Relaxed structures from a DFT study of these cases:
- dicarbonyl(methylcyclopentadienyl)(nitrosyl)molybdenum adsorbed on a full inhibitor layer of acetic acid (bound by AcOH → C2H3O2* + ½ H2; 5.6 per nm²) on bare TiN(100)
- the reaction [C2H3O2]* + Mo(MeCp)(CO)2(NO) → [C2H3O2]Mo(MeCp)(CO)(NO)* + CO (Mo(MeCp)(CO)2(NO) = dicarbonyl(methylcyclopentadienyl)(nitrosyl)molybdenum) at a full inhibitor layer of acetic acid (bound by AcOH → C2H3O2* + ½ H2; 5.6 per nm²) on bare TiN(100)
- the reaction Mo(MeCp)(CO)2(NO) → O* + C8H7MoNO2* (Mo(MeCp)(CO)2(NO) = dicarbonyl(methylcyclopentadienyl)(nitrosyl)molybdenum) at a full inhibitor layer of acetic acid (bound by AcOH → C2H3O2* + ½ H2; 5.6 per nm²) on bare TiN(100)
- dicarbonyl(methylcyclopentadienyl)(nitrosyl)molybdenum adsorbed on a full inhibitor layer of acetic acid (bound by AcOH → C2H3O2* + ½ H2; 5.6 per nm²), less one molecule per cell, on bare TiN(100)
- the reaction Mo(MeCp)(CO)2(NO) → O* + C8H7MoNO2* (Mo(MeCp)(CO)2(NO) = dicarbonyl(methylcyclopentadienyl)(nitrosyl)molybdenum) at a full inhibitor layer of acetic acid (bound by AcOH → C2H3O2* + ½ H2; 5.6 per nm²), less one molecule per cell, on bare TiN(100)

They can include metastable forms and reference structures, such as a clean host or a free molecule. Learned potentials proposed many of the starting structures, and made any amorphous part.

A slab (C28H37MoN81O23Ti80), relaxed in r2SCAN+rVV10 with the first 80 atoms held:
250
Lattice="13.3585 0 0 0 13.3585 0 0 0 30" pbc="T T F"
N 0 0 6
N 6.679 0 6
Ti 4.676 0.668 6
Ti 11.355 0.668 6
N 2.672 1.336 6
N 9.351 1.336 6
Ti 0.668 2.004 6
Ti 7.347 2.004 6
N 5.343 2.672 6
N 12.023 2.672 6
Ti 3.34 3.34 6
Ti 10.019 3.34 6
N 1.336 4.008 6
N 8.015 4.008 6
Ti 6.011 4.676 6
Ti 12.691 4.676 6
N 4.008 5.343 6
N 10.687 5.343 6
Ti 2.004 6.011 6
Ti 8.683 6.011 6
N 0 6.679 6
N 6.679 6.679 6
Ti 4.676 7.347 6
Ti 11.355 7.347 6
N 2.672 8.015 6
N 9.351 8.015 6
Ti 0.668 8.683 6
Ti 7.347 8.683 6
N 5.343 9.351 6
N 12.023 9.351 6
Ti 3.34 10.019 6
Ti 10.019 10.019 6
N 1.336 10.687 6
N 8.015 10.687 6
Ti 6.011 11.355 6
Ti 12.691 11.355 6
N 4.008 12.023 6
N 10.687 12.023 6
Ti 2.004 12.691 6
Ti 8.683 12.691 6
Ti 0 0 8.112
Ti 6.679 0 8.112
N 4.676 0.668 8.112
N 11.355 0.668 8.112
Ti 2.672 1.336 8.112
Ti 9.351 1.336 8.112
N 0.668 2.004 8.112
N 7.347 2.004 8.112
Ti 5.343 2.672 8.112
Ti 12.023 2.672 8.112
N 3.34 3.34 8.112
N 10.019 3.34 8.112
Ti 1.336 4.008 8.112
Ti 8.015 4.008 8.112
N 6.011 4.676 8.112
N 12.691 4.676 8.112
Ti 4.008 5.343 8.112
Ti 10.687 5.343 8.112
N 2.004 6.011 8.112
N 8.683 6.011 8.112
Ti 0 6.679 8.112
Ti 6.679 6.679 8.112
N 4.676 7.347 8.112
N 11.355 7.347 8.112
Ti 2.672 8.015 8.112
Ti 9.351 8.015 8.112
N 0.668 8.683 8.112
N 7.347 8.683 8.112
Ti 5.343 9.351 8.112
Ti 12.023 9.351 8.112
N 3.34 10.019 8.112
N 10.019 10.019 8.112
Ti 1.336 10.687 8.112
Ti 8.015 10.687 8.112
N 6.011 11.355 8.112
N 12.691 11.355 8.112
Ti 4.008 12.023 8.112
Ti 10.687 12.023 8.112
N 2.004 12.691 8.112
N 8.683 12.691 8.112
Ti 4.677 0.673 10.224
Ti 11.354 0.662 10.229
Ti 0.661 2.007 10.226
Ti 7.358 1.993 10.222
N 5.348 2.672 10.25
Ti 3.34 3.346 10.222
Ti 10.023 3.339 10.228
Ti 6.011 4.676 10.208
Ti 12.691 4.676 10.242
Ti 2 6.011 10.229
Ti 8.683 6.006 10.222
N 6.675 6.679 10.25
Ti 11.362 7.343 10.226
Ti 4.665 7.357 10.221
Ti 0.669 8.688 10.228
Ti 7.346 8.678 10.225
Ti 3.34 10.025 10.235
Ti 10.012 10.01 10.222
Ti 6.012 11.355 10.218
Ti 12.69 11.355 10.219
Ti 2.01 12.7 10.221
Ti 8.683 12.685 10.238
N 0.002 0 10.254
N 2.671 1.344 10.254
N 9.356 1.33 10.261
N 12.021 2.671 10.261
N 1.334 4.008 10.261
N 8.016 4.002 10.25
N 4.006 5.349 10.251
N 10.689 5.343 10.261
N 0.002 6.679 10.262
N 2.667 8.02 10.259
N 9.351 8.007 10.255
N 5.342 9.353 10.255
N 12.021 9.35 10.253
N 1.339 10.692 10.256
N 8.014 10.683 10.255
N 4.009 12.026 10.254
N 10.683 12.017 10.258
N 6.681 13.356 10.256
N 6.011 4.676 12.236
N 6.011 11.355 12.248
N 12.69 11.355 12.25
N 11.367 0.632 12.298
N 4.669 0.705 12.287
N 0.646 1.993 12.295
N 7.365 1.973 12.287
N 3.371 3.358 12.291
N 10.006 3.36 12.294
N 2.017 5.991 12.293
N 8.652 5.992 12.292
N 4.658 7.377 12.286
N 11.378 7.358 12.294
N 7.354 8.646 12.288
N 0.656 8.718 12.297
N 9.989 9.993 12.285
N 2.033 12.716 12.284
Ti 9.36 1.318 12.377
Ti 2.679 1.359 12.365
Ti 5.356 2.68 12.354
Ti 12.015 2.672 12.376
Ti 1.336 4.001 12.377
Ti 8.013 4.003 12.354
N 12.691 4.675 12.37
Ti 4.01 5.35 12.354
Ti 10.687 5.348 12.378
Ti 0.009 6.681 12.38
Ti 6.666 6.671 12.355
Ti 2.663 8.035 12.376
Ti 9.343 7.99 12.367
Ti 5.338 9.358 12.365
Ti 12.022 9.356 12.358
N 3.341 10.031 12.366
Ti 1.341 10.704 12.367
Ti 8.01 10.672 12.364
Ti 4.012 12.037 12.363
Ti 10.681 12.003 12.37
N 8.681 12.678 12.37
Ti 0 13.352 12.361
Ti 6.684 13.351 12.368
O 9.693 1.478 14.399
O 2.562 1.684 14.393
O 11.704 2.485 14.381
O 5.694 2.818 14.379
O 1.547 3.691 14.39
O 7.708 3.816 14.362
O 4.316 5.531 14.374
O 10.499 5.666 14.384
O 6.327 6.535 14.382
O 0.332 6.855 14.391
O 9.477 7.669 14.395
O 2.345 7.856 14.39
O 5.692 9.478 14.381
O 11.83 9.643 14.373
O 7.722 10.446 14.386
O 1.216 11.056 14.383
O 10.814 11.649 14.395
O 4.295 12.266 14.379
O 0.2 13.061 14.382
O 6.325 13.234 14.392
C 6.74 3.249 14.946
C 10.72 1.951 14.966
C 2.096 2.712 14.969
C 5.29 6.09 14.953
C 9.991 6.664 14.97
C 1.351 7.33 14.968
C 6.75 9.868 14.951
C 11.259 10.608 14.958
C 0.791 12.099 14.955
C 5.26 12.846 14.954
C 6.863 3.041 16.424
C 5.191 6.268 16.441
C 6.875 9.586 16.42
C 11.067 10.486 16.442
C 1.045 12.222 16.429
C 5.104 13.126 16.419
H 4.486 0.665 16.511
C 10.809 1.822 16.458
C 2.247 2.79 16.461
C 10.04 6.667 16.47
C 1.407 7.223 16.464
H 7.236 8.558 16.511
H 2.053 12.632 16.538
H 7.33 2.061 16.568
H 4.727 7.242 16.616
H 10.099 10.002 16.601
H 11.319 0.873 16.654
H 3.253 3.165 16.67
H 1.91 6.281 16.703
H 10.999 7.103 16.764
H 2.157 1.803 16.91
H 9.819 1.789 16.907
H 11.405 2.629 16.88
H 5.886 3.019 16.902
H 1.519 3.478 16.885
H 7.51 3.792 16.872
H 4.555 5.502 16.881
H 9.997 5.65 16.856
H 6.178 6.266 16.9
H 0.404 7.19 16.885
H 9.243 7.28 16.885
H 1.989 8.041 16.884
H 5.902 9.644 16.906
H 11.842 9.861 16.881
H 7.595 10.253 16.888
H 1.025 11.243 16.906
H 11.036 11.467 16.911
H 4.584 12.305 16.913
H 0.338 12.907 16.893
H 6.065 13.325 16.888
H 8.517 12.831 17.147
C 8.587 12.651 18.212
H 10.64 0.007 18.723
H 6.602 11.76 18.716
C 7.585 12.071 19.041
C 9.712 12.916 19.041
O 9.057 3.62 19.089
O 5.02 1.738 19.175
C 6.11 1.461 19.424
N 8.607 2.582 19.395
Mo 7.971 0.935 19.828
C 8.076 11.963 20.366
C 9.403 12.5 20.362
H 10.061 12.548 21.217
H 6.302 11.395 21.431
C 7.385 11.327 21.527
H 7.649 10.268 21.591
C 7.662 1.466 21.702
H 7.673 11.795 22.468
O 7.508 1.73 22.812

A slab (C28H37MoN81O23Ti80), relaxed in r2SCAN+rVV10 with the first 80 atoms held:
250
Lattice="13.3585 0 0 0 13.3585 0 0 0 30" pbc="T T F"
N 0 0 6
N 6.679 0 6
Ti 4.676 0.668 6
Ti 11.355 0.668 6
N 2.672 1.336 6
N 9.351 1.336 6
Ti 0.668 2.004 6
Ti 7.347 2.004 6
N 5.343 2.672 6
N 12.023 2.672 6
Ti 3.34 3.34 6
Ti 10.019 3.34 6
N 1.336 4.008 6
N 8.015 4.008 6
Ti 6.011 4.676 6
Ti 12.691 4.676 6
N 4.008 5.343 6
N 10.687 5.343 6
Ti 2.004 6.011 6
Ti 8.683 6.011 6
N 0 6.679 6
N 6.679 6.679 6
Ti 4.676 7.347 6
Ti 11.355 7.347 6
N 2.672 8.015 6
N 9.351 8.015 6
Ti 0.668 8.683 6
Ti 7.347 8.683 6
N 5.343 9.351 6
N 12.023 9.351 6
Ti 3.34 10.019 6
Ti 10.019 10.019 6
N 1.336 10.687 6
N 8.015 10.687 6
Ti 6.011 11.355 6
Ti 12.691 11.355 6
N 4.008 12.023 6
N 10.687 12.023 6
Ti 2.004 12.691 6
Ti 8.683 12.691 6
Ti 0 0 8.112
Ti 6.679 0 8.112
N 4.676 0.668 8.112
N 11.355 0.668 8.112
Ti 2.672 1.336 8.112
Ti 9.351 1.336 8.112
N 0.668 2.004 8.112
N 7.347 2.004 8.112
Ti 5.343 2.672 8.112
Ti 12.023 2.672 8.112
N 3.34 3.34 8.112
N 10.019 3.34 8.112
Ti 1.336 4.008 8.112
Ti 8.015 4.008 8.112
N 6.011 4.676 8.112
N 12.691 4.676 8.112
Ti 4.008 5.343 8.112
Ti 10.687 5.343 8.112
N 2.004 6.011 8.112
N 8.683 6.011 8.112
Ti 0 6.679 8.112
Ti 6.679 6.679 8.112
N 4.676 7.347 8.112
N 11.355 7.347 8.112
Ti 2.672 8.015 8.112
Ti 9.351 8.015 8.112
N 0.668 8.683 8.112
N 7.347 8.683 8.112
Ti 5.343 9.351 8.112
Ti 12.023 9.351 8.112
N 3.34 10.019 8.112
N 10.019 10.019 8.112
Ti 1.336 10.687 8.112
Ti 8.015 10.687 8.112
N 6.011 11.355 8.112
N 12.691 11.355 8.112
Ti 4.008 12.023 8.112
Ti 10.687 12.023 8.112
N 2.004 12.691 8.112
N 8.683 12.691 8.112
Ti 4.678 0.673 10.224
Ti 11.353 0.661 10.23
Ti 0.66 2.007 10.226
Ti 7.359 1.993 10.223
N 5.348 2.671 10.248
Ti 3.339 3.345 10.221
Ti 10.023 3.339 10.23
Ti 6.011 4.676 10.208
Ti 12.691 4.676 10.241
N 4.006 5.349 10.25
Ti 1.999 6.012 10.228
Ti 8.682 6.005 10.223
Ti 11.362 7.343 10.225
Ti 4.665 7.358 10.222
Ti 0.67 8.688 10.227
Ti 7.345 8.678 10.225
Ti 3.341 10.025 10.235
Ti 10.012 10.011 10.221
Ti 6.012 11.355 10.218
Ti 12.69 11.355 10.219
Ti 2.01 12.699 10.221
Ti 8.684 12.686 10.24
N 0.002 0 10.254
N 2.671 1.344 10.254
N 9.356 1.331 10.262
N 12.02 2.671 10.261
N 1.334 4.008 10.26
N 8.016 4.002 10.251
N 10.688 5.343 10.26
N 0.002 6.68 10.261
N 6.674 6.68 10.25
N 2.667 8.02 10.259
N 9.351 8.007 10.254
N 5.342 9.353 10.256
N 12.021 9.35 10.251
N 1.339 10.692 10.256
N 8.014 10.684 10.255
N 4.009 12.026 10.255
N 10.684 12.017 10.259
N 6.682 13.357 10.257
N 6.01 4.676 12.236
N 6.012 11.356 12.247
N 11.367 0.632 12.303
N 4.669 0.705 12.287
N 0.645 1.993 12.297
N 7.364 1.974 12.287
N 3.37 3.358 12.29
N 10.004 3.362 12.29
N 2.017 5.991 12.293
N 8.651 5.993 12.293
N 4.658 7.377 12.286
N 11.377 7.357 12.295
N 7.354 8.646 12.288
N 0.656 8.718 12.295
N 9.99 9.993 12.283
N 12.691 11.354 12.25
N 2.033 12.715 12.283
Ti 9.363 1.314 12.381
Ti 2.678 1.359 12.364
Ti 5.354 2.68 12.351
Ti 12.019 2.668 12.375
Ti 1.336 4.002 12.376
Ti 8.01 4.002 12.354
N 12.692 4.677 12.367
Ti 4.009 5.349 12.352
Ti 10.687 5.351 12.376
Ti 0.009 6.68 12.379
Ti 6.665 6.671 12.355
Ti 2.663 8.034 12.376
Ti 9.343 7.992 12.363
Ti 5.338 9.359 12.368
Ti 12.023 9.354 12.355
N 3.342 10.031 12.368
Ti 1.342 10.704 12.368
Ti 8.01 10.674 12.365
Ti 4.014 12.038 12.364
Ti 10.682 12.001 12.376
N 8.683 12.679 12.379
Ti -0.001 13.351 12.362
Ti 6.685 13.353 12.369
O 9.671 1.546 14.406
O 2.561 1.687 14.393
O 11.686 2.545 14.375
O 5.679 2.823 14.373
O 1.544 3.693 14.388
O 7.692 3.826 14.374
O 4.309 5.534 14.37
O 10.48 5.662 14.393
O 6.321 6.537 14.388
O 0.328 6.859 14.387
O 9.466 7.67 14.392
O 2.34 7.862 14.391
O 5.699 9.472 14.384
O 11.835 9.631 14.367
O 7.728 10.44 14.384
O 1.216 11.053 14.384
O 10.817 11.635 14.397
O 4.295 12.27 14.379
O 0.208 13.062 14.38
O 6.324 13.24 14.395
C 6.769 9.839 14.948
C 10.627 2.168 14.955
C 2.092 2.713 14.968
C 6.712 3.272 14.95
C 5.276 6.104 14.953
C 9.943 6.651 14.971
C 1.338 7.35 14.968
C 11.267 10.595 14.957
C 0.793 12.098 14.954
C 5.254 12.862 14.953
C 10.481 2.557 16.393
C 6.797 3.103 16.437
H 10.143 3.597 16.399
C 5.145 6.312 16.435
H 7.311 8.465 16.427
C 6.933 9.491 16.398
C 11.095 10.484 16.444
C 1.041 12.217 16.43
C 5.08 13.17 16.411
H 4.399 0.663 16.479
C 2.234 2.791 16.461
C 9.834 6.586 16.467
C 1.367 7.284 16.467
H 2.067 12.577 16.547
H 7.313 2.156 16.622
H 4.638 7.27 16.576
H 10.042 10.265 16.637
H 3.245 3.151 16.676
H 8.95 5.988 16.711
H 1.877 6.358 16.745
H 11.712 9.684 16.847
H 8.574 13.112 16.804
H 6.025 0.087 16.872
H 2.128 1.805 16.91
H 9.734 1.95 16.896
H 11.442 2.519 16.904
H 5.807 3.04 16.885
H 1.515 3.49 16.88
H 7.388 3.896 16.89
H 4.531 5.531 16.88
H 10.703 6.083 16.89
H 6.121 6.362 16.914
H 0.356 7.253 16.868
H 9.713 7.58 16.892
H 1.929 8.123 16.873
H 5.976 9.517 16.916
H 7.661 10.143 16.874
H 0.97 11.243 16.91
H 11.322 11.435 16.922
H 4.617 12.328 16.927
H 0.361 12.936 16.883
C 8.727 12.854 17.844
H 10.787 0.254 18.261
H 6.828 11.832 18.411
C 9.903 13.1 18.613
C 7.82 12.156 18.685
O 8.974 3.756 19.055
N 8.63 2.662 19.302
O 5.116 1.623 19.363
C 6.235 1.385 19.5
Mo 8.156 0.945 19.657
C 8.431 11.965 19.948
C 9.738 12.549 19.913
H 7.995 11.457 20.796
H 11.335 11.544 20.91
H 11.476 13.302 20.919
C 10.77 12.476 20.99
C 8.078 1.302 21.594
H 10.314 12.502 21.981
O 8.082 1.466 22.733

A slab (C28H37MoN81O23Ti80), relaxed in r2SCAN+rVV10 with the first 80 atoms held:
250
Lattice="13.3585 0 0 0 13.3585 0 0 0 30" pbc="T T F"
N 0 0 6
N 6.679 0 6
Ti 4.676 0.668 6
Ti 11.355 0.668 6
N 2.672 1.336 6
N 9.351 1.336 6
Ti 0.668 2.004 6
Ti 7.347 2.004 6
N 5.343 2.672 6
N 12.023 2.672 6
Ti 3.34 3.34 6
Ti 10.019 3.34 6
N 1.336 4.008 6
N 8.015 4.008 6
Ti 6.011 4.676 6
Ti 12.691 4.676 6
N 4.008 5.343 6
N 10.687 5.343 6
Ti 2.004 6.011 6
Ti 8.683 6.011 6
N 0 6.679 6
N 6.679 6.679 6
Ti 4.676 7.347 6
Ti 11.355 7.347 6
N 2.672 8.015 6
N 9.351 8.015 6
Ti 0.668 8.683 6
Ti 7.347 8.683 6
N 5.343 9.351 6
N 12.023 9.351 6
Ti 3.34 10.019 6
Ti 10.019 10.019 6
N 1.336 10.687 6
N 8.015 10.687 6
Ti 6.011 11.355 6
Ti 12.691 11.355 6
N 4.008 12.023 6
N 10.687 12.023 6
Ti 2.004 12.691 6
Ti 8.683 12.691 6
Ti 0 0 8.112
Ti 6.679 0 8.112
N 4.676 0.668 8.112
N 11.355 0.668 8.112
Ti 2.672 1.336 8.112
Ti 9.351 1.336 8.112
N 0.668 2.004 8.112
N 7.347 2.004 8.112
Ti 5.343 2.672 8.112
Ti 12.023 2.672 8.112
N 3.34 3.34 8.112
N 10.019 3.34 8.112
Ti 1.336 4.008 8.112
Ti 8.015 4.008 8.112
N 6.011 4.676 8.112
N 12.691 4.676 8.112
Ti 4.008 5.343 8.112
Ti 10.687 5.343 8.112
N 2.004 6.011 8.112
N 8.683 6.011 8.112
Ti 0 6.679 8.112
Ti 6.679 6.679 8.112
N 4.676 7.347 8.112
N 11.355 7.347 8.112
Ti 2.672 8.015 8.112
Ti 9.351 8.015 8.112
N 0.668 8.683 8.112
N 7.347 8.683 8.112
Ti 5.343 9.351 8.112
Ti 12.023 9.351 8.112
N 3.34 10.019 8.112
N 10.019 10.019 8.112
Ti 1.336 10.687 8.112
Ti 8.015 10.687 8.112
N 6.011 11.355 8.112
N 12.691 11.355 8.112
Ti 4.008 12.023 8.112
Ti 10.687 12.023 8.112
N 2.004 12.691 8.112
N 8.683 12.691 8.112
Ti 4.674 0.669 10.223
Ti 11.361 0.664 10.224
Ti 0.661 2.002 10.226
Ti 7.357 1.998 10.213
N 5.347 2.671 10.247
Ti 3.338 3.34 10.225
Ti 10.022 3.34 10.223
N 8.016 4.005 10.248
Ti 6.01 4.678 10.205
Ti 12.692 4.678 10.238
Ti 2.004 6.013 10.228
Ti 8.685 6.007 10.219
N 6.675 6.681 10.248
Ti 11.361 7.349 10.226
Ti 4.663 7.358 10.223
Ti 0.659 8.674 10.23
Ti 7.343 8.68 10.225
Ti 3.352 10.019 10.245
Ti 10.016 10.007 10.222
N 1.339 10.691 10.25
Ti 6.007 11.354 10.218
Ti 12.68 11.361 10.222
Ti 2.013 12.711 10.233
Ti 8.688 12.686 10.226
N 6.683 13.357 10.244
N 2.671 1.343 10.255
N 9.357 1.333 10.258
N 12.022 2.673 10.26
N 1.334 4.007 10.263
N 4.007 5.347 10.253
N 10.689 5.344 10.26
N 0.001 6.677 10.261
N 2.665 8.021 10.267
N 9.35 8.008 10.257
N 5.344 9.352 10.256
N 12.021 9.353 10.267
N 8.014 10.684 10.256
N 4.007 12.025 10.267
N 10.683 12.019 10.253
N 0.005 13.356 10.261
N 6.012 4.675 12.234
Ti 1.349 10.699 12.247
N 6.015 11.356 12.244
Ti 6.705 0.002 12.341
N 11.36 0.641 12.285
N 4.672 0.705 12.281
N 0.646 1.998 12.284
N 7.368 1.979 12.274
Ti 5.35 2.675 12.349
N 3.373 3.358 12.295
N 10.003 3.364 12.281
N 2.02 5.984 12.281
N 8.651 5.993 12.284
N 4.657 7.375 12.286
N 11.377 7.36 12.298
N 7.356 8.647 12.287
N 0.65 8.719 12.313
N 9.983 9.998 12.271
N 12.711 11.353 12.276
N 2.023 12.694 12.348
N 8.685 12.685 12.349
Ti 2.671 1.348 12.367
Ti 9.36 1.324 12.378
Ti 12.018 2.667 12.374
Ti 1.34 4.002 12.379
Ti 8.006 4.002 12.351
N 12.689 4.672 12.356
Ti 4.021 5.346 12.358
Ti 10.687 5.344 12.379
Ti 6.672 6.676 12.35
Ti 13.353 6.689 12.382
Ti 2.658 8.026 12.394
Ti 9.345 7.989 12.372
Ti 5.33 9.357 12.374
Ti 12.022 9.368 12.405
N 3.336 10.029 12.398
Ti 8.006 10.669 12.369
Ti 4.025 12.047 12.39
Ti 10.685 12.025 12.365
Ti 0.007 13.343 12.411
O 10.752 11.697 14.346
O 6.442 13.277 14.337
O 9.659 1.552 14.384
O 2.561 1.669 14.386
O 11.66 2.572 14.378
O 5.684 2.807 14.371
O 1.548 3.675 14.394
O 7.689 3.823 14.373
O 4.351 5.525 14.384
O 10.472 5.641 14.376
O 6.352 6.546 14.37
O 0.352 6.736 14.36
O 9.445 7.638 14.39
O 2.355 7.741 14.402
O 5.675 9.474 14.386
O 11.681 9.661 14.384
O 7.696 10.451 14.379
O 4.417 12.321 14.407
O 13.357 13.313 14.371
C 6.712 3.261 14.95
C 1.437 7.037 14.933
C 11.006 10.592 14.918
C 10.601 2.182 14.95
C 2.103 2.694 14.968
C 5.324 6.099 14.956
C 9.902 6.605 14.966
C 6.724 9.888 14.962
C 5.413 12.883 14.954
C 0.06 12.728 15.494
O 0.396 11.52 15.606
H 3.182 11.668 16.03
H 2.348 5.594 16.097
H 3.324 9.039 16.143
H 9.762 9.508 16.193
C 1.689 6.446 16.28
C 10.415 10.378 16.27
H 12.957 1.245 16.385
C 10.416 2.54 16.394
C 6.799 3.103 16.44
H 9.703 3.367 16.416
C 5.245 6.293 16.442
C 9.704 6.48 16.445
C 6.833 9.668 16.441
C 5.395 13.11 16.436
C 2.273 2.767 16.458
H 7.448 2.247 16.637
H 8.719 6.026 16.595
H 4.724 7.238 16.621
H 7.346 8.712 16.583
H 9.84 11.251 16.567
C 13.044 0.204 16.684
H 4.554 0.404 16.68
H 3.213 3.293 16.651
H 0.761 6.107 16.73
H 6.327 0.208 16.753
H 11.348 2.871 16.842
H 9.987 1.705 16.946
H 2.342 1.769 16.885
H 5.82 2.908 16.872
H 1.464 3.335 16.914
H 7.26 3.978 16.894
H 4.672 5.498 16.914
H 10.464 5.834 16.878
H 6.24 6.37 16.876
H 2.202 7.148 16.929
H 9.723 7.452 16.93
H 5.846 9.605 16.897
H 7.436 10.445 16.905
C 3.028 11.087 16.926
O 12.452 7.915 17.004
C 3.095 9.681 16.982
H 11.192 10.16 16.998
H 5.236 12.172 16.965
N 13.133 8.889 17.093
H 12.085 13.205 17.068
Mo 0.832 10.315 17.387
H 0.406 0.081 17.492
C 2.642 11.584 18.2
C 2.695 9.294 18.304
H 2.546 12.622 18.484
C 12.921 11.04 18.645
H 2.626 8.288 18.693
C 2.429 10.464 19.072
O 12.254 11.439 19.517
C 13.096 7.866 19.924
O 12.053 8.195 20.199
C 2.167 10.523 20.54
H 1.483 11.333 20.793
H 1.732 9.59 20.896
H 3.101 10.688 21.086
